Relaxed structures from a DFT study of an O vacancy near the interface of amorphous HfO2 on amorphous SiO2

They can include metastable forms and reference structures, such as a clean host or a free molecule. Learned potentials proposed many of the starting structures, and made any amorphous part.

A reaction's end (H2Hf40O149Si35, charge +2), relaxed in r2SCAN:
226
Lattice="11 0 0 0 11 0 0 0 24.3671" pbc="T T T"
O 7.035 3.715 0.074
Hf 8.061 7.364 0.134
Si 7.996 2.399 0.19
Hf 3.298 10.773 0.239
O 0.79 8.709 0.491
O 1.224 3.293 0.571
O 7.035 1.272 0.937
Hf 4.356 7.625 0.918
O 9.316 2.833 1.081
Hf 10.63 4.648 1.141
O 1.607 0.276 1.276
O 6.274 8.006 1.259
Hf 10.809 10.339 1.286
O 9.062 8.735 1.389
O 8.747 5.838 1.467
Hf 7.277 10.088 1.485
O 3.986 0.884 1.876
O 3.374 9.26 1.913
O 9.061 0.161 1.968
Hf 2.243 2.123 2.066
O 0.676 5.907 2.292
O 4.208 3.372 2.508
O 3.476 6.704 2.49
Hf 5.681 1.953 2.685
O 5.836 10.786 2.926
O 0.225 1.551 2.959
O 7.398 3.023 2.973
O 0.235 9.135 2.961
Hf 9.272 1.905 3.081
O 9.846 4.156 3.232
Hf 7.921 4.979 3.17
Hf 1.679 7.661 3.209
O 7.579 9.161 3.307
O 1.647 3.551 3.42
Hf 9.37 8.296 3.397
Hf 3.726 10.469 3.508
O 5.986 5.492 3.631
Hf 3.998 5.059 3.663
O 2.573 1.032 3.932
O 8.19 0.612 4.346
Hf 0.418 5.025 4.326
O 8.357 6.676 4.303
O 10.946 7.131 4.416
O 2.75 8.777 4.515
O 5.394 1.686 4.633
O 2.22 6.01 4.622
Hf 6.684 10.122 4.839
Hf 1.135 2.016 4.964
O 10.006 2.338 5.176
O 4.691 10.187 5.232
O 9.311 9.108 5.302
O 3.911 3.897 5.353
O 7.66 4.427 5.432
O 6.167 8.192 5.442
O 0.3 0.187 5.643
Hf 6.564 6.233 5.627
O 4.5 6.307 5.59
O 1.289 3.891 5.84
Hf 9.216 0.367 6.047
O 10.204 5.317 6.03
Hf 4.143 8.366 6.115
Hf 9.849 7.322 6.202
Hf 4.475 2.189 6.321
Hf 9.103 3.636 6.539
O 2.448 1.624 6.606
Hf 2.774 5.169 6.593
O 7.323 10.661 6.692
O 8.071 6.766 7.046
O 8.399 1.848 7.152
O 0.465 8.056 7.171
Hf 0.843 10.102 7.17
O 2.779 9.692 7.365
O 3.209 7.016 7.525
O 4.918 0.552 7.551
O 5.929 2.881 7.596
O 9.836 10.314 7.734
O 5.101 8.77 7.901
O 0.027 3.039 8.031
O 3.42 3.689 7.96
O 1.251 5.534 8.064
O 5.813 5.739 8.091
Hf 6.811 0.994 8.204
Hf 1.845 2.251 8.459
O 8.825 4.233 8.48
O 0.924 0.435 8.696
Hf 1.663 7.426 8.83
Hf 7.799 5.985 8.907
Hf 4.017 10.318 8.9
Hf 5.114 3.989 9.24
Hf 10.833 4.622 9.255
Hf 4.878 7.313 9.26
O 9.741 6.459 9.405
O 3.336 1.26 9.486
O 6.178 10.436 9.635
O 8.434 1.114 9.652
O 6.962 7.619 9.715
O 3.206 8.461 9.709
O 0.398 8.924 9.677
Hf 10.143 10.768 9.696
O 3.795 5.752 9.95
O 5.971 2.182 10.055
O 6.891 4.606 10.193
O 1.394 3.519 10.291
Hf 7.994 2.897 10.575
O 1.066 6.283 10.555
O 9.048 9.307 10.684
O 9.842 3.687 10.918
Hf 7.043 9.242 10.875
O 4.005 3.608 11.043
Hf 10.393 7.669 10.987
O 10.686 0.863 11.211
O 3.945 10.515 11.183
Hf 4.2 1.634 11.316
O 5.213 8.219 11.289
Hf 2.583 5.037 11.442
Hf 0.284 2.577 11.885
O 8.852 6.911 12.081
Si 4.233 9.232 12.1
O 2.363 1.788 12.278
H 8.589 10.863 12.32
O 7.622 10.788 12.382
O 7.865 2.369 12.459
O 0.35 7.997 12.673
O 5.457 1.363 12.824
O 0.995 4.306 12.981
O 3.434 5.874 13.023
O 2.994 8.621 12.951
Si 7.002 1.194 13.136
H 7.316 8.303 13.331
O 5.25 9.714 13.321
Si 8.348 7.269 13.565
Si 1.879 1.384 13.8
O 0.34 1.804 13.755
O 2.122 10.816 14.045
O 9.606 4.17 14.249
Si 0.091 7.655 14.219
O 7.731 5.996 14.343
Si 2.409 9.293 14.293
Si 0.205 4.563 14.417
Si 4.271 6.004 14.38
O 5.275 7.33 14.4
O 9.511 7.969 14.491
O 5.07 4.612 14.604
O 7.31 0.955 14.693
O 0.383 6.147 14.656
Si 5.385 8.896 14.71
O 2.825 2.193 14.809
O 1.194 8.569 15.025
Si 8.411 4.784 15.186
O 3.78 9.269 15.432
O 6.645 9.512 15.508
O 7.218 3.811 15.745
O 0.693 3.844 15.777
O 3.428 6.266 15.76
Si 7.492 10.917 15.901
Si 5.606 3.909 15.975
Si 3.377 1.987 16.31
O 4.926 2.454 16.26
O 9.063 10.877 16.308
O 9.201 5.362 16.465
O 3.086 0.43 16.683
O 0.215 1.402 16.822
Si 3.443 9.927 17.028
Si 0.837 2.906 17.083
O 6.77 0.414 17.247
O 5.075 4.828 17.221
Si 4.171 6.179 17.212
O 2.445 2.816 17.335
O 5.23 7.408 17.413
Si 9.921 0.653 17.478
O 2.42 8.951 17.76
O 4.754 9.923 17.861
Si 8.898 5.726 18.001
O 7.534 6.538 18.072
O 9.099 1.832 18.257
O 0.125 3.47 18.429
O 3.068 6.413 18.369
Si 6.172 10.422 18.36
O 10.105 6.632 18.535
Si 6.41 7.539 18.547
O 7.013 9.05 18.537
O 10.306 10.573 18.62
O 8.689 4.375 18.849
Si 2.581 7.849 18.988
Si 9.668 3.122 19.08
O 5.93 0.215 19.709
O 1.164 7.698 19.661
Si 10.641 7.276 19.903
O 5.877 7.131 20.019
O 3.621 8.387 20.118
Si 9.873 10.229 20.153
O 9.842 8.626 20.311
O 8.404 10.795 20.513
O 9.701 2.876 20.692
Si 7.024 0.565 20.829
O 7.217 2.152 20.828
O 10.508 6.176 21.088
Si 4.709 7.6 21.051
O 10.941 10.938 21.144
Si 8.389 2.901 21.653
O 3.938 6.339 21.702
O 7.856 4.375 22.027
O 6.369 0.092 22.213
O 5.405 8.598 22.15
Si 0.455 0.365 22.608
O 1.017 1.902 22.592
O 5.222 4.271 22.636
Si 10.703 6.591 22.649
O 1.071 7.524 22.561
O 2.62 4.145 22.785
Si 3.897 5.185 22.865
O 1.754 10.309 22.936
Si 6.126 9.749 23.044
O 8.566 2.079 23.057
Si 6.702 4.664 23.144
O 9.458 7.451 23.151
Si 1.994 2.833 23.512
Si 1.621 8.691 23.499
O 6.773 6.201 23.552
O 10.833 5.352 23.693
O 10.447 0.044 23.8
O 3.205 8.636 23.848
O 7.502 9.325 23.791
O 3.106 1.812 24.122
O 3.96 5.958 24.278
O 5.256 10.196 24.361

A reaction's end (H2Hf40O149Si35, charge +2), relaxed in r2SCAN:
226
Lattice="11 0 0 0 11 0 0 0 24.3671" pbc="T T T"
O 7.043 3.75 0.121
Hf 8.047 7.426 0.107
Si 7.999 2.431 0.234
Hf 3.338 10.786 0.252
O 0.834 8.712 0.533
O 1.211 3.315 0.584
Hf 4.359 7.601 0.913
O 7.026 1.307 0.952
O 9.325 2.869 1.101
Hf 10.639 4.667 1.163
O 6.259 8.113 1.184
O 1.616 0.296 1.285
O 9.057 8.793 1.337
Hf 10.823 10.371 1.293
Hf 7.284 10.148 1.438
O 8.741 5.922 1.489
O 9.068 0.206 1.939
O 4.004 0.913 1.886
O 3.473 9.307 1.875
Hf 2.254 2.139 2.072
O 0.691 5.922 2.293
O 4.21 3.403 2.524
O 3.47 6.729 2.497
Hf 5.686 1.988 2.703
O 5.865 10.822 2.913
O 0.23 1.562 2.957
O 7.41 3.048 2.984
O 0.211 9.154 2.955
Hf 9.284 1.929 3.096
O 9.848 4.188 3.232
Hf 7.922 5.011 3.172
Hf 1.659 7.677 3.21
O 7.576 9.173 3.247
O 1.638 3.563 3.429
Hf 9.352 8.297 3.351
Hf 3.749 10.492 3.506
O 5.995 5.521 3.624
Hf 4.007 5.092 3.683
O 2.588 1.054 3.936
O 8.211 0.624 4.336
Hf 0.421 5.042 4.333
O 8.363 6.693 4.316
O 10.95 7.154 4.395
O 2.747 8.815 4.481
O 5.396 1.709 4.641
O 2.218 6.032 4.63
Hf 6.717 10.116 4.814
Hf 1.145 2.033 4.966
O 10.017 2.36 5.176
O 4.724 10.189 5.212
O 9.283 9.125 5.252
O 3.893 3.905 5.355
O 7.658 4.447 5.446
O 6.19 8.195 5.412
O 0.302 0.2 5.602
O 4.519 6.306 5.577
Hf 6.578 6.25 5.653
O 1.272 3.908 5.856
O 10.199 5.347 6.01
Hf 9.223 0.39 6.051
Hf 4.157 8.374 6.106
Hf 9.844 7.36 6.168
Hf 4.475 2.202 6.328
Hf 9.109 3.654 6.539
O 2.443 1.636 6.617
Hf 2.76 5.168 6.6
O 7.337 10.665 6.676
O 8.104 6.816 7.07
Hf 0.884 10.122 7.122
O 8.401 1.865 7.159
O 0.438 8.079 7.189
O 2.801 9.665 7.365
O 4.907 0.555 7.522
O 3.188 7.019 7.46
O 5.923 2.873 7.614
O 9.871 10.315 7.707
O 5.121 8.722 7.863
O 3.412 3.705 7.968
O 0.048 3.049 8.092
O 1.219 5.572 8.09
O 5.825 5.751 8.084
Hf 6.796 0.936 8.218
O 8.891 4.32 8.444
Hf 1.861 2.238 8.489
O 0.938 0.431 8.635
Hf 1.735 7.467 8.79
Hf 7.774 5.997 8.91
Hf 4.086 10.341 8.938
Hf 5.132 3.989 9.224
Hf 10.831 4.64 9.294
Hf 4.949 7.368 9.31
O 3.35 1.268 9.514
O 8.464 1.127 9.633
O 6.128 10.395 9.567
O 9.627 6.416 9.746
O 3.264 8.5 9.708
O 0.504 8.947 9.713
Hf 10.124 10.858 9.659
O 6.961 7.567 9.792
O 3.812 5.798 9.918
O 5.978 2.173 10.083
O 6.912 4.583 10.177
O 1.399 3.586 10.334
Hf 7.984 2.871 10.606
O 1.118 6.386 10.551
O 9.118 9.303 10.557
O 9.834 3.671 10.93
Hf 10.476 7.8 10.925
O 4.016 3.639 11
Hf 7.144 9.247 11.038
O 10.904 0.939 11.07
O 5.21 8.279 11.348
O 3.937 10.579 11.258
Hf 4.244 1.675 11.368
Hf 2.594 5.077 11.356
Hf 0.298 2.619 11.919
Si 4.236 9.285 12.143
O 7.239 10.877 12.085
O 2.406 1.888 12.337
O 7.854 2.39 12.476
O 7.86 8.112 12.711
O 10.987 7.861 12.806
Si 6.958 1.146 13.009
O 5.405 1.563 12.972
O 0.881 4.381 13.039
O 3.341 5.869 13.004
O 2.967 8.649 12.978
H 9.717 10.302 13.262
O 5.167 9.754 13.454
H 10.103 10.858 13.572
Si 1.912 1.427 13.829
O 0.355 1.776 13.764
O 2.22 10.865 14.107
Si 8.098 7.796 14.237
O 9.485 4.351 14.25
O 5.217 7.245 14.329
Si 2.444 9.332 14.337
Si 4.168 5.95 14.351
Si -0.001 7.702 14.395
O 7.464 0.712 14.502
Si 0.109 4.639 14.46
O 4.953 4.563 14.596
O 7.712 6.298 14.686
Si 5.341 8.779 14.699
O 2.802 2.233 14.887
O 0.289 6.204 14.853
O 9.518 8.196 14.906
O 1.202 8.624 15.024
O 7.021 9.003 15.125
Si 8.351 4.908 15.276
O 3.848 9.23 15.549
O 7.144 3.897 15.721
O 3.347 6.282 15.73
Si 7.578 10.689 15.681
O 0.582 3.821 15.779
Si 5.538 3.923 15.975
Si 3.353 1.987 16.374
O 4.901 2.472 16.353
O 8.963 10.802 16.465
O 9.193 5.254 16.599
O 3.137 0.413 16.738
O 6.328 10.847 16.663
O 0.131 1.389 16.826
Si 0.759 2.897 17.085
O 5.014 4.876 17.199
Si 4.099 6.21 17.174
Si 3.453 9.919 17.157
O 5.166 7.461 17.338
O 2.363 2.788 17.372
Si 9.89 0.631 17.55
O 2.368 8.935 17.781
O 7.398 6.43 18.039
Si 8.798 5.667 18.096
O 4.599 9.947 18.245
Si 6.144 10.341 18.194
O 9.046 1.792 18.327
O 0.049 3.454 18.439
O 3.04 6.422 18.363
Si 6.331 7.495 18.511
O 6.983 8.989 18.47
O 9.928 6.657 18.625
O 10.352 10.553 18.655
O 8.613 4.333 18.971
Si 2.516 7.83 19.012
Si 9.625 3.092 19.143
O 6.429 0.505 19.208
O 1.082 7.642 19.614
O 5.773 7.125 19.97
Si 10.574 7.266 19.956
O 3.506 8.341 20.192
Si 9.963 10.233 20.207
O 9.841 8.639 20.389
O 8.551 10.876 20.613
Si 7.122 0.596 20.658
O 9.706 2.837 20.75
O 7.203 2.171 20.91
O 10.497 6.161 21.132
Si 4.639 7.553 21.066
O 0.094 10.909 21.134
Si 8.396 2.896 21.719
O 3.905 6.263 21.688
O 6.219 10.882 21.77
O 7.886 4.38 22.083
O 5.372 8.478 22.185
Si 0.515 0.353 22.625
O 1.034 1.899 22.614
O 1.07 7.557 22.57
O 5.243 4.252 22.655
Si 10.71 6.614 22.68
O 2.618 4.128 22.785
Si 3.901 5.145 22.878
Si 6.104 9.75 22.904
O 1.815 10.314 22.979
O 8.56 2.068 23.113
O 9.46 7.482 23.148
Si 6.711 4.675 23.178
Si 1.99 2.84 23.541
Si 1.65 8.692 23.533
O 6.767 6.215 23.571
O 10.843 5.383 23.722
O 7.482 9.393 23.692
O 10.471 0.006 23.773
O 3.235 8.606 23.861
O 3.107 1.847 24.172
O 5.26 10.374 24.155
O 3.965 5.923 24.285

A reaction's end (H2Hf40O149Si35, charge +2), relaxed in r2SCAN:
226
Lattice="11 0 0 0 11 0 0 0 24.3671" pbc="T T T"
O 5.272 10.188 0.001
O 7.04 3.736 0.076
Hf 8.07 7.376 0.149
Si 7.995 2.414 0.193
Hf 3.318 10.79 0.218
O 0.8 8.75 0.516
O 1.24 3.293 0.561
O 7.026 1.288 0.923
Hf 4.367 7.645 0.91
O 9.319 2.842 1.074
Hf 10.645 4.64 1.15
O 1.648 0.292 1.26
O 6.288 8.017 1.255
Hf 10.831 10.4 1.335
O 9.07 8.751 1.387
O 8.761 5.851 1.469
Hf 7.284 10.1 1.479
O 4.006 0.903 1.855
O 3.394 9.275 1.901
O 9.043 0.178 1.962
Hf 2.261 2.133 2.056
O 0.693 5.908 2.282
O 4.202 3.392 2.506
O 3.491 6.727 2.483
Hf 5.684 1.969 2.672
O 0.213 1.494 2.905
O 5.85 10.801 2.914
O 7.403 3.034 2.959
O 0.239 9.156 2.972
Hf 9.274 1.912 3.08
O 9.854 4.158 3.225
Hf 7.933 4.986 3.167
Hf 1.684 7.674 3.2
O 7.588 9.167 3.299
O 1.599 3.525 3.404
Hf 9.38 8.3 3.389
Hf 3.74 10.479 3.494
O 6.008 5.518 3.614
Hf 4.03 5.094 3.661
O 2.584 1.044 3.911
O 8.201 0.621 4.343
Hf 0.43 5.033 4.317
O 8.375 6.682 4.305
O 10.961 7.138 4.402
O 2.745 8.793 4.504
O 5.399 1.695 4.617
O 2.237 6.013 4.605
Hf 6.696 10.128 4.826
Hf 1.146 2.021 4.951
O 10.024 2.339 5.152
O 4.706 10.177 5.206
O 3.902 3.904 5.325
O 9.33 9.111 5.291
O 7.668 4.43 5.411
O 6.193 8.196 5.426
O 0.313 0.184 5.581
Hf 6.595 6.249 5.63
O 4.531 6.298 5.58
O 1.292 3.9 5.83
Hf 9.239 0.365 6.037
O 10.214 5.322 6.009
Hf 4.161 8.358 6.105
Hf 9.861 7.325 6.196
Hf 4.479 2.21 6.301
Hf 9.112 3.641 6.514
O 2.456 1.637 6.581
Hf 2.778 5.163 6.589
O 7.346 10.658 6.677
O 8.429 1.848 7.146
O 8.093 6.771 7.056
Hf 0.889 10.072 7.077
O 0.484 8.035 7.169
O 2.821 9.673 7.323
O 4.911 0.567 7.491
O 3.209 7.01 7.489
O 5.945 2.893 7.574
O 9.891 10.289 7.694
O 3.436 3.686 7.95
O 5.125 8.739 7.872
O 0.056 3.011 8.039
O 1.259 5.529 8.07
O 5.829 5.737 8.111
Hf 6.806 0.998 8.16
O 8.873 4.258 8.427
Hf 1.865 2.216 8.456
O 0.991 0.377 8.598
Hf 1.714 7.425 8.827
Hf 7.811 5.974 8.925
Hf 4.033 10.337 8.881
Hf 5.148 3.988 9.223
Hf 10.844 4.605 9.242
Hf 4.943 7.346 9.287
O 3.357 1.252 9.493
O 9.747 6.431 9.469
O 6.123 10.467 9.5
O 8.445 1.026 9.638
O 6.981 7.585 9.746
O 3.261 8.488 9.7
O 0.459 8.898 9.688
Hf 10.197 10.736 9.651
O 5.988 2.163 10.038
O 3.814 5.793 9.956
O 6.941 4.554 10.185
O 1.419 3.547 10.297
Hf 7.997 2.797 10.595
O 1.107 6.297 10.558
O 9.119 9.265 10.613
Hf 7.112 9.39 10.779
O 9.838 3.641 10.896
O 10.927 0.889 11.025
O 4.035 3.625 11.011
Hf 10.435 7.668 10.976
O 3.988 10.55 11.233
Hf 4.236 1.649 11.341
O 5.312 8.312 11.333
Hf 2.603 5.038 11.395
Hf 0.299 2.571 11.856
O 8.887 6.907 12.15
Si 4.298 9.277 12.151
O 2.401 1.844 12.297
O 7.288 10.661 12.258
O 7.896 2.22 12.441
O 0.356 7.972 12.706
O 5.435 1.484 12.89
O 3.025 8.61 12.95
O 0.952 4.314 12.985
Si 6.971 1.025 13.06
O 3.395 5.862 13.052
H 7.346 8.378 13.45
O 5.167 9.727 13.482
Si 8.426 7.409 13.571
O 0.335 1.764 13.717
Si 1.885 1.391 13.785
O 2.181 10.829 14.04
O 9.541 4.306 14.228
Si 0.151 7.64 14.252
Si 2.436 9.3 14.28
Si 0.191 4.58 14.409
Si 4.184 5.982 14.416
O 7.654 6.088 14.421
O 5.311 7.26 14.486
O 7.313 0.815 14.636
O 5.067 4.639 14.648
H 6.7 6.343 14.574
O 9.568 7.928 14.59
O 0.444 6.141 14.722
O 2.779 2.214 14.836
Si 5.35 8.87 14.813
O 1.228 8.587 15.037
Si 8.401 4.763 15.268
O 3.753 9.215 15.503
O 6.644 9.413 15.6
O 0.587 3.795 15.761
O 7.176 3.842 15.782
O 3.373 6.258 15.801
Si 7.477 10.861 15.896
Si 5.55 3.899 16.022
Si 3.324 1.979 16.327
O 4.878 2.453 16.297
O 9.034 10.826 16.356
O 9.175 5.4 16.5
O 3.047 0.42 16.693
O 0.175 1.375 16.843
Si 0.779 2.885 17.081
Si 3.398 9.921 17.068
O 6.718 0.409 17.209
O 2.388 2.818 17.34
O 5.032 4.832 17.258
Si 4.127 6.187 17.255
O 5.197 7.413 17.417
Si 9.884 0.627 17.506
O 2.37 8.961 17.809
O 4.707 9.93 17.905
Si 8.861 5.745 18.052
O 7.497 6.559 18.064
O 9.054 1.823 18.261
O 0.067 3.477 18.414
O 3.036 6.429 18.412
Si 6.138 10.448 18.357
O 10.067 6.642 18.582
Si 6.376 7.563 18.558
O 6.976 9.072 18.551
O 10.285 10.571 18.661
O 8.634 4.37 18.847
Si 2.547 7.866 19.037
Si 9.622 3.115 19.081
O 5.916 0.267 19.692
O 1.13 7.712 19.702
O 5.846 7.136 20.02
Si 10.611 7.287 19.951
O 3.599 8.405 20.15
Si 9.843 10.235 20.193
O 9.803 8.63 20.351
O 8.372 10.807 20.528
O 9.679 2.883 20.689
Si 6.997 0.589 20.834
O 7.197 2.175 20.837
O 10.5 6.174 21.118
Si 4.693 7.61 21.071
O 10.908 10.945 21.178
Si 8.375 2.916 21.663
O 3.924 6.344 21.704
O 7.854 4.394 22.029
O 6.33 0.101 22.205
O 5.411 8.599 22.155
Si 0.449 0.38 22.631
O 1.016 1.915 22.583
O 5.224 4.288 22.638
O 1.07 7.532 22.588
Si 10.708 6.594 22.678
O 2.62 4.156 22.775
Si 3.894 5.194 22.872
O 1.748 10.321 22.933
Si 6.135 9.753 23.045
O 8.556 2.088 23.056
Si 6.703 4.687 23.151
O 9.465 7.46 23.165
Si 2.003 2.839 23.499
Si 1.616 8.71 23.519
O 6.774 6.223 23.552
O 10.839 5.346 23.703
O 10.457 0.08 23.838
O 3.208 8.652 23.839
O 7.518 9.339 23.775
O 3.128 1.818 24.081
O 3.958 5.97 24.28

A reaction's end (H2Hf40O149Si35, charge +2), relaxed in r2SCAN:
226
Lattice="11 0 0 0 11 0 0 0 24.3671" pbc="T T T"
O 7.043 3.751 0.123
Hf 8.056 7.428 0.104
Si 7.999 2.432 0.233
Hf 3.349 10.786 0.241
O 0.845 8.72 0.543
O 1.219 3.312 0.576
O 7.025 1.308 0.949
Hf 4.368 7.601 0.905
O 9.328 2.868 1.096
Hf 10.646 4.662 1.154
O 6.267 8.116 1.18
O 1.636 0.295 1.279
O 9.063 8.794 1.333
Hf 10.834 10.389 1.308
Hf 7.285 10.146 1.432
O 8.75 5.921 1.481
O 9.063 0.206 1.935
O 4.014 0.914 1.878
O 3.485 9.307 1.867
Hf 2.264 2.137 2.063
O 0.701 5.916 2.282
O 4.212 3.404 2.522
O 3.478 6.729 2.488
Hf 5.69 1.988 2.697
O 0.228 1.532 2.938
O 5.869 10.82 2.908
O 7.413 3.049 2.978
O 0.216 9.159 2.957
Hf 9.285 1.925 3.09
O 9.852 4.184 3.224
Hf 7.93 5.01 3.161
Hf 1.663 7.677 3.197
O 7.579 9.172 3.242
Hf 9.356 8.298 3.344
O 1.624 3.546 3.42
Hf 3.756 10.489 3.498
O 6.005 5.527 3.612
Hf 4.02 5.098 3.678
O 2.595 1.052 3.927
O 8.213 0.622 4.333
Hf 0.43 5.037 4.321
O 8.369 6.693 4.307
O 10.958 7.15 4.38
O 2.754 8.809 4.47
O 5.404 1.703 4.636
O 2.227 6.024 4.619
Hf 6.719 10.117 4.807
Hf 1.15 2.024 4.959
O 10.024 2.352 5.162
O 9.29 9.123 5.246
O 4.725 10.187 5.207
O 3.898 3.898 5.345
O 7.66 4.446 5.435
O 6.194 8.195 5.404
O 0.308 0.195 5.598
O 4.528 6.3 5.567
Hf 6.587 6.252 5.643
O 1.277 3.901 5.848
Hf 9.229 0.385 6.047
O 10.205 5.343 5.989
Hf 4.162 8.37 6.099
Hf 9.853 7.356 6.155
Hf 4.478 2.193 6.319
Hf 9.115 3.651 6.518
O 2.446 1.626 6.609
Hf 2.765 5.158 6.59
O 7.342 10.658 6.671
O 8.111 6.821 7.06
Hf 0.89 10.118 7.12
O 8.406 1.863 7.152
O 0.445 8.074 7.178
O 3.192 7.011 7.447
O 2.806 9.655 7.363
O 4.908 0.546 7.519
O 5.927 2.861 7.604
O 9.877 10.31 7.701
O 5.127 8.712 7.857
O 3.419 3.696 7.959
O 0.062 3.035 8.092
O 1.225 5.566 8.083
O 5.831 5.748 8.077
Hf 6.799 0.924 8.209
O 8.926 4.34 8.406
Hf 1.87 2.23 8.483
O 0.945 0.422 8.639
Hf 1.744 7.462 8.776
Hf 7.786 5.991 8.895
Hf 4.091 10.332 8.938
Hf 5.142 3.974 9.213
Hf 10.84 4.631 9.288
Hf 4.959 7.36 9.307
O 3.356 1.261 9.517
O 8.466 1.103 9.621
O 6.131 10.381 9.563
O 3.27 8.49 9.701
O 0.509 8.942 9.698
Hf 10.132 10.841 9.657
O 9.63 6.402 9.759
O 6.967 7.547 9.804
O 3.823 5.789 9.914
O 5.978 2.153 10.08
O 6.943 4.539 10.118
O 1.409 3.579 10.336
O 1.131 6.385 10.546
Hf 7.992 2.837 10.601
O 9.121 9.284 10.552
O 9.835 3.648 10.911
Hf 10.493 7.793 10.917
O 4.034 3.637 11.003
Hf 7.149 9.239 11.038
O 10.883 0.917 11.086
O 5.213 8.277 11.349
O 3.94 10.573 11.261
Hf 4.246 1.669 11.369
Hf 2.604 5.071 11.351
Hf 0.299 2.606 11.917
Si 4.242 9.282 12.148
O 7.257 10.876 12.077
O 2.405 1.889 12.338
H 6.143 5.237 12.411
H 6.333 5.954 12.396
O 7.845 2.394 12.478
O 7.831 8.113 12.726
O 10.995 7.913 12.798
Si 6.964 1.138 13.007
O 5.409 1.546 12.974
O 0.844 4.38 13.034
O 3.309 5.868 13.018
O 2.973 8.647 12.985
O 5.174 9.749 13.459
Si 1.904 1.425 13.83
O 0.347 1.761 13.759
O 2.227 10.867 14.105
O 9.452 4.361 14.254
Si 8.095 7.827 14.253
Si 2.448 9.336 14.341
Si 4.14 5.955 14.363
O 5.198 7.246 14.352
Si 10.993 7.732 14.384
O 7.492 0.699 14.492
Si 0.077 4.651 14.451
O 4.905 4.559 14.62
O 7.725 6.339 14.74
Si 5.334 8.78 14.711
O 0.242 6.223 14.83
O 2.789 2.238 14.889
O 9.52 8.267 14.885
O 1.207 8.626 15.03
O 7.011 9.013 15.145
Si 8.335 4.923 15.294
O 3.845 9.245 15.556
O 7.117 3.921 15.727
O 3.323 6.296 15.744
Si 7.574 10.698 15.691
O 0.564 3.842 15.77
Si 5.513 3.935 15.993
Si 3.333 1.999 16.379
O 4.883 2.48 16.372
O 8.953 10.808 16.483
O 9.188 5.234 16.618
O 3.113 0.426 16.745
O 6.318 10.874 16.663
O 0.114 1.41 16.824
Si 0.739 2.919 17.078
O 4.996 4.889 17.217
Si 4.082 6.224 17.185
Si 3.442 9.934 17.162
O 5.154 7.474 17.342
O 2.342 2.809 17.368
Si 9.881 0.648 17.557
O 2.362 8.948 17.787
O 7.4 6.451 18.033
Si 8.793 5.676 18.107
O 4.591 9.968 18.247
Si 6.134 10.361 18.192
O 9.033 1.808 18.331
O 0.032 3.476 18.435
O 3.026 6.437 18.378
Si 6.326 7.51 18.507
O 6.973 9.007 18.462
O 9.931 6.663 18.623
O 10.354 10.574 18.662
O 8.6 4.35 18.995
Si 2.51 7.849 19.023
Si 9.614 3.107 19.148
O 6.423 0.522 19.209
O 1.074 7.675 19.626
O 5.774 7.136 19.967
Si 10.568 7.279 19.956
O 3.507 8.355 20.198
Si 9.956 10.242 20.209
O 9.819 8.648 20.381
O 8.548 10.893 20.613
Si 7.117 0.608 20.659
O 9.704 2.842 20.752
O 7.197 2.182 20.916
O 10.501 6.171 21.128
Si 4.641 7.559 21.065
O 0.09 10.902 21.144
Si 8.396 2.901 21.722
O 3.908 6.267 21.681
O 6.216 10.884 21.766
O 7.892 4.387 22.09
O 5.378 8.478 22.187
Si 0.518 0.353 22.629
O 1.039 1.898 22.607
O 1.075 7.557 22.578
O 5.247 4.257 22.651
Si 10.716 6.614 22.678
O 2.622 4.128 22.775
Si 3.904 5.148 22.87
Si 6.113 9.75 22.901
O 1.818 10.314 22.979
O 8.559 2.068 23.112
O 9.467 7.482 23.145
Si 6.712 4.68 23.181
Si 1.998 2.839 23.531
Si 1.654 8.694 23.539
O 6.766 6.218 23.577
O 10.847 5.378 23.713
O 7.493 9.393 23.683
O 10.48 0.015 23.785
O 3.242 8.609 23.856
O 3.117 1.846 24.159
O 5.275 10.373 24.157
O 3.964 5.925 24.278
